Relaxed surfaces of Rh2SiGe (Pmc21)

Miller indices refer to the conventional cell with roughly a = 3.2 Å, b = 6.4 Å, c = 5.6 Å. A slab's termination, or an adsorbate's site, needn't be the most stable one. Unless it was free, the lattice is the bulk crystal's, which may come from another functional.

A (110) slab (6 Ge, 12 Rh and 6 Si atoms), relaxed in r2SCAN:
24
Lattice="5.6123 0 0 0 7.1791 0 0 0 21.8072" pbc="T T F"
Ge 3.857 1.984 7.282
Si 4.554 5.526 7.57
Rh 2.791 7.07 7.841
Rh 5.541 0.443 8.137
Rh 0.024 3.447 8.118
Rh 2.907 3.98 8.317
Ge 1.143 5.558 8.831
Si 1.7 1.888 8.851
Ge 3.857 0.388 9.99
Si 4.532 3.995 10.108
Rh 0.009 1.933 10.831
Rh 2.797 5.502 10.843
Rh 2.815 2.436 10.976
Rh 5.603 6.046 10.964
Si 1.726 0.374 11.699
Ge 1.05 3.981 11.817
Si 4.506 2.481 12.957
Ge 3.949 5.99 12.977
Rh 0.101 0.389 13.49
Rh 2.83 0.922 13.689
Rh 2.735 3.926 13.671
Rh 5.597 4.478 13.966
Si 1.747 6.022 14.238
Ge 1.051 2.385 14.525

A (110) slab with H2O added as an adsorbate (12 Ge, 2 H, 1 O, 24 Rh and 12 Si atoms), relaxed in r2SCAN with the first 24 atoms held:
51
Lattice="5.6123 7.1791 0 -5.6123 7.1791 0 0 0 21.8072" pbc="T T F"
Ge -1.755 9.163 6.032
Ge 3.857 9.163 6.032
Si -1.059 5.526 6.32
Si -1.059 12.705 6.32
Rh -2.822 7.07 6.591
Rh 2.791 7.07 6.591
Rh -0.071 0.443 6.887
Rh 0.024 3.447 6.868
Rh -0.071 7.622 6.887
Rh 0.024 10.626 6.868
Rh -2.705 3.98 7.067
Rh 2.907 3.98 7.067
Ge 1.143 5.558 7.581
Si -3.912 9.067 7.601
Si 1.7 9.067 7.601
Ge 1.143 12.737 7.581
Ge -1.756 7.567 8.74
Ge 3.857 7.567 8.74
Si -1.08 3.995 8.858
Si -1.08 11.174 8.858
Rh 0.009 1.933 9.581
Rh -2.815 5.502 9.593
Rh 2.797 5.502 9.593
Rh 0.009 9.112 9.581
Rh -0.012 6.045 9.72
Rh -2.796 9.613 9.712
Rh 2.815 9.615 9.717
Rh -0.009 13.225 9.721
Si 1.718 7.551 10.443
Ge 1.057 3.98 10.547
Si -3.892 7.557 10.45
Ge 1.05 11.16 10.56
Si -1.096 2.5 11.71
Ge -1.67 6.02 11.732
Ge 3.926 6.01 11.741
Si -1.094 9.659 11.712
Rh 0.091 0.406 12.256
Rh 0.111 7.579 12.257
Rh -2.876 3.943 12.404
Rh 2.745 3.924 12.378
Rh -2.79 8.119 12.434
Rh 2.833 8.135 12.409
Rh -0.007 4.518 12.672
Rh -0.019 11.672 12.71
Si -3.874 6.038 12.982
Si 1.761 6.046 13.079
Ge 1.054 2.424 13.274
Ge 1.057 9.58 13.28
H 2.908 5.182 14.98
O 2.404 6.02 14.974
H 3.061 6.735 15.034

A (110) slab with H2O added as an adsorbate (12 Ge, 2 H, 1 O, 24 Rh and 12 Si atoms), relaxed in r2SCAN with the first 24 atoms held:
51
Lattice="5.6123 7.1791 0 -5.6123 7.1791 0 0 0 21.8072" pbc="T T F"
Ge -1.755 9.163 6.032
Ge 3.857 9.163 6.032
Si -1.059 5.526 6.32
Si -1.059 12.705 6.32
Rh -2.822 7.07 6.591
Rh 2.791 7.07 6.591
Rh -0.071 0.443 6.887
Rh 0.024 3.447 6.868
Rh -0.071 7.622 6.887
Rh 0.024 10.626 6.868
Rh -2.705 3.98 7.067
Rh 2.907 3.98 7.067
Ge 1.143 5.558 7.581
Si -3.912 9.067 7.601
Si 1.7 9.067 7.601
Ge 1.143 12.737 7.581
Ge -1.756 7.567 8.74
Ge 3.857 7.567 8.74
Si -1.08 3.995 8.858
Si -1.08 11.174 8.858
Rh 0.009 1.933 9.581
Rh -2.815 5.502 9.593
Rh 2.797 5.502 9.593
Rh 0.009 9.112 9.581
Rh -0.006 6.06 9.699
Rh -2.804 9.622 9.728
Rh 2.816 9.616 9.723
Rh -0.005 13.228 9.711
Si -3.881 7.557 10.438
Si 1.733 7.552 10.442
Ge 1.023 3.997 10.617
Ge 1.049 11.158 10.558
Si -1.085 2.486 11.704
Ge -1.629 5.968 11.707
Ge 3.958 5.988 11.722
Si -1.098 9.66 11.698
Rh 0.115 0.39 12.235
Rh 0.115 7.558 12.243
Rh -2.865 3.921 12.418
Rh 2.745 3.918 12.429
Rh -2.759 8.087 12.428
Rh 2.843 8.104 12.426
Rh -0.003 11.658 12.71
Rh -0.015 4.459 12.822
Si -3.847 6.018 12.964
Si 1.767 6.015 12.985
Ge 1.094 2.362 13.29
Ge 1.059 9.559 13.27
H -1.733 4.7 14.926
H -0.937 5.999 14.968
O -0.84 5.044 15.078

A (110) slab with NH3 added as an adsorbate (12 Ge, 3 H, 1 N, 24 Rh and 12 Si atoms), relaxed in r2SCAN with the first 24 atoms held:
52
Lattice="5.6123 7.1791 0 -5.6123 7.1791 0 0 0 21.8072" pbc="T T F"
Ge -1.755 9.163 6.032
Ge 3.857 9.163 6.032
Si -1.059 5.526 6.32
Si -1.059 12.705 6.32
Rh -2.822 7.07 6.591
Rh 2.791 7.07 6.591
Rh -0.071 0.443 6.887
Rh 0.024 3.447 6.868
Rh -0.071 7.622 6.887
Rh 0.024 10.626 6.868
Rh -2.705 3.98 7.067
Rh 2.907 3.98 7.067
Ge 1.143 5.558 7.581
Si -3.912 9.067 7.601
Si 1.7 9.067 7.601
Ge 1.143 12.737 7.581
Ge -1.756 7.567 8.74
Ge 3.857 7.567 8.74
Si -1.08 3.995 8.858
Si -1.08 11.174 8.858
Rh 0.009 1.933 9.581
Rh -2.815 5.502 9.593
Rh 2.797 5.502 9.593
Rh 0.009 9.112 9.581
Rh -0.012 6.041 9.722
Rh -2.796 9.612 9.712
Rh 2.816 9.615 9.716
Rh -0.011 13.222 9.722
Si 1.718 7.548 10.445
Ge 1.063 3.978 10.548
Si -3.895 7.555 10.451
Ge 1.05 11.158 10.561
Si -1.095 2.504 11.71
Ge -1.676 6.024 11.735
Si -1.098 9.659 11.714
Ge 3.909 6.012 11.754
Rh 0.084 0.408 12.253
Rh 0.107 7.581 12.256
Rh -2.88 3.944 12.406
Rh 2.738 3.919 12.385
Rh -2.796 8.121 12.435
Rh 2.83 8.147 12.398
Rh -0.014 4.522 12.663
Rh -0.024 11.673 12.705
Si -3.882 6.039 12.98
Si 1.76 6.047 13.112
Ge 1.044 2.426 13.285
Ge 1.051 9.58 13.29
N 2.241 6.145 15.023
H 3.257 6.205 15.075
H 1.937 5.311 15.519
H 1.842 6.975 15.458

A (110) slab with NH3 added as an adsorbate (12 Ge, 3 H, 1 N, 24 Rh and 12 Si atoms), relaxed in r2SCAN with the first 24 atoms held:
52
Lattice="5.6123 7.1791 0 -5.6123 7.1791 0 0 0 21.8072" pbc="T T F"
Ge -1.755 9.163 6.032
Ge 3.857 9.163 6.032
Si -1.059 5.526 6.32
Si -1.059 12.705 6.32
Rh -2.822 7.07 6.591
Rh 2.791 7.07 6.591
Rh -0.071 0.443 6.887
Rh 0.024 3.447 6.868
Rh -0.071 7.622 6.887
Rh 0.024 10.626 6.868
Rh -2.705 3.98 7.067
Rh 2.907 3.98 7.067
Ge 1.143 5.558 7.581
Si -3.912 9.067 7.601
Si 1.7 9.067 7.601
Ge 1.143 12.737 7.581
Ge -1.756 7.567 8.74
Ge 3.857 7.567 8.74
Si -1.08 3.995 8.858
Si -1.08 11.174 8.858
Rh 0.009 1.933 9.581
Rh -2.815 5.502 9.593
Rh 2.797 5.502 9.593
Rh 0.009 9.112 9.581
Rh -0.007 6.062 9.697
Rh -2.807 9.624 9.729
Rh 2.816 9.615 9.721
Rh -0.003 13.229 9.712
Si -3.879 7.56 10.435
Si 1.734 7.552 10.44
Ge 1.011 4 10.635
Ge 1.049 11.157 10.555
Si -1.08 2.491 11.703
Ge -1.613 5.96 11.705
Ge 3.959 5.992 11.721
Si -1.097 9.665 11.693
Rh 0.118 0.396 12.234
Rh 0.117 7.566 12.237
Rh -2.865 3.919 12.407
Rh 2.745 3.918 12.426
Rh -2.752 8.084 12.427
Rh 2.844 8.106 12.426
Rh -0.002 11.665 12.709
Rh -0.021 4.465 12.902
Si -3.842 6.019 12.949
Si 1.765 6.015 12.982
Ge 1.104 2.358 13.29
Ge 1.058 9.563 13.272
H -1.154 5.987 14.914
N -0.805 5.036 14.974
H -1.582 4.435 15.22
H -0.112 4.995 15.712
